Relaxed surfaces of Ga3Co6Fe (R3m)

Miller indices refer to the conventional cell with roughly a = 4.0 Å, c = 24.7 Å. A slab's termination, or an adsorbate's site, needn't be the most stable one. Unless it was free, the lattice is the bulk crystal's, which may come from another functional.

A (0 1 -1 14) slab (42 Co, 7 Fe and 21 Ga atoms, net moment 83 μB), relaxed in r2SCAN with the first 28 atoms held:
70
Lattice="4.019 0 0 0 18.2119 0 0 0 25.7458" pbc="T T F"
Ga 2.01 5.822 10.805
Co 0 14.937 10.821
Ga 0 12.494 11.135
Co 2.01 3.41 11.178
Co 0 10.032 11.411
Fe 2.01 0.947 11.453
Co 0 7.623 11.791
Co 2.01 16.73 11.793
Co 0 5.18 12.103
Ga 2.01 14.308 12.147
Ga 0 2.718 12.379
Co 2.01 11.832 12.396
Ga 2.01 9.39 12.709
Co 0 0.306 12.753
Co 2.01 6.928 12.985
Fe 0 16.055 13.027
Co 2.01 4.519 13.365
Co 0 13.626 13.367
Co 2.01 2.076 13.678
Ga 0 11.204 13.721
Co 0 8.728 13.97
Ga 2.01 17.826 13.953
Ga 0 6.286 14.283
Co 2.01 15.413 14.327
Co 0 3.824 14.559
Fe 2.01 12.951 14.601
Co 0 1.415 14.939
Co 2.01 10.522 14.941
Co 0 7.986 7.187
Ga 0 5.508 7.373
Co 0 3.107 7.796
Ga 0 0.637 7.85
Co 2.01 9.418 8
Fe 2.01 7.107 8.326
Co 0 16.512 8.507
Co 2.01 4.644 8.6
Co 0 13.899 8.736
Ga 2.01 2.222 8.918
Co 0 11.483 8.939
Co 2.01 17.876 9.192
Ga 0 8.997 9.291
Ga 2.01 15.41 9.307
Co 0 6.524 9.613
Co 2.01 12.957 9.654
Fe 0 4.084 9.923
Co 2.01 10.676 10.126
Co 0 1.635 10.206
Co 2.01 8.24 10.54
Ga 0 17.447 10.657
Co 0 17.189 15.224
Ga 2.01 8.121 15.278
Ga 0 14.699 15.478
Co 2.01 5.646 15.576
Ga 2.01 3.232 15.936
Co 0 12.255 15.869
Fe 0 9.828 16.136
Co 2.01 0.791 16.179
Co 0 7.347 16.538
Co 2.01 16.609 16.537
Co 2.01 14.25 16.927
Co 0 2.378 17.039
Ga 0 4.909 16.964
Ga 2.01 11.754 17.228
Co 2.01 9.253 17.489
Ga 0 18.188 17.477
Co 0 15.753 17.592
Fe 2.01 6.838 17.654
Co 0 13.372 17.885
Co 0 10.905 18.246
Ga 0 8.526 18.615

A (10-14) slab (24 Co, 4 Fe and 12 Ga atoms, net moment 46.6 μB), relaxed in r2SCAN with the first 16 atoms held:
40
Lattice="4.019 0 0 0 9.4544 0 0 0 25.7085" pbc="T T F"
Co 0 0.409 10.732
Ga 0 5.12 10.741
Ga 2.01 1.761 11.302
Co 2.01 6.445 11.326
Co 0 3.009 11.93
Co 0 7.735 11.931
Fe 2.01 4.272 12.551
Co 2.01 8.958 12.574
Co 0 5.599 13.135
Ga 0 0.829 13.159
Co 2.01 2.118 13.764
Ga 2.01 6.828 13.774
Ga 0 3.47 14.334
Co 0 8.154 14.359
Co 2.01 4.718 14.963
Co 2.01 9.443 14.964
Ga 0 6.792 7.178
Co 0 2.309 7.271
Ga 2.01 3.616 7.635
Co 2.01 8.103 7.744
Ga 0 0.022 8.203
Co 0 4.702 8.362
Co 2.01 1.338 8.778
Co 2.01 5.997 8.799
Fe 0 2.553 9.593
Co 0 7.262 9.58
Co 2.01 3.891 10.123
Ga 2.01 8.591 10.123
Co 0 1.204 15.556
Fe 0 5.985 15.561
Ga 2.01 2.555 16.103
Co 2.01 7.321 16.181
Ga 0 8.618 16.943
Co 0 3.865 16.979
Co 2.01 0.454 17.377
Ga 2.01 5.136 17.516
Co 0 1.662 17.859
Co 0 6.414 17.901
Co 2.01 2.779 18.44
Fe 2.01 7.713 18.435
